Computed properties of Rb2TaSBr5 (I4mm)

Rb2TaSBr5 was derived from Cs2TaSBr5 (I4mm; itself a constructed crystal) by replacing Cs by Rb.

Structure relaxed by r2SCAN in our DFT code. Also run on that structure: the hybrid HSE06 (VASP). Relaxed separately: PBEsol (our DFT code) and the machine-learned potential PET-OMat-S+D3(BJ).

Computing times, on virtual CPUs of a shared AMD EPYC server
Method | k-points | One run
r2SCAN (our DFT code) | 5×5×5 | 56 s on 1 CPU
PBEsol (our DFT code) | 5×5×5 | 34 s on 1 CPU
r2SCAN+rVV10 (our DFT code) | 5×5×5 | 29 s on 1 CPU
TASK (VASP) | 5×5×5 | not given
DD-r2SCANH (VASP) | 3×3×3 | not given
HSE06 (VASP) | 3×3×3 | not given
PET-OMat-S+D3(BJ) | n/a | under 1 s on 1 CPU
One run is the wall time to compute the 9-atom cell from scratch, at fixed geometry with those k-points, plus any analysis of its bands, orbitals and charges, which differs between methods. One run of DD-r2SCANH (VASP) leaves out the run for its permittivity.

The formation energy's elemental references include the Br2 molecule and the S8 molecule.

data_Rb2TaSBr5
_symmetry_space_group_name_H-M 'I4mm'
_symmetry_Int_Tables_number 107
_cell_length_a 7.379
_cell_length_b 7.379
_cell_length_c 10.829
_cell_angle_alpha 90
_cell_angle_beta 90
_cell_angle_gamma 90
loop_
_atom_site_label
_atom_site_fract_x
_atom_site_fract_y
_atom_site_fract_z
S1 0 0 0.0212
Br1 0 0 0.4817
Br2 0.244 0.244 0.2507
Rb1 0 0.5 0.4994
Ta1 0 0 0.2238

Ta has 5 Br at 2.56 to 2.79 and 1 S at 2.19 Å.

At 0 K, r2SCAN finds a vibration that is very soft or unstable.

Property | r2SCAN | HSE06 | PBEsol | PET-OMat-S+D3(BJ)
Band gap (eV) | 2.03 | 2.78 | 1.60 | n/a
Formation energy (eV/atom) | −1.632 | n/a | −1.438 | −1.566
Volume per atom (Å³) | 32.76 | n/a | 31.31 | 31.75
Bulk modulus (GPa) | n/a | n/a | 13 | 15
Mean electronic permittivity | 3.49 | n/a | 4.00 | n/a
Shear modulus (GPa) | n/a | n/a | 7 | 8

In r2SCAN the gap is nearly direct; the valence edge is mainly Br p; the conduction edge is mainly Ta d. The hybrid DD-r2SCANH in the program VASP disagrees on the band gap, giving 3.99 eV.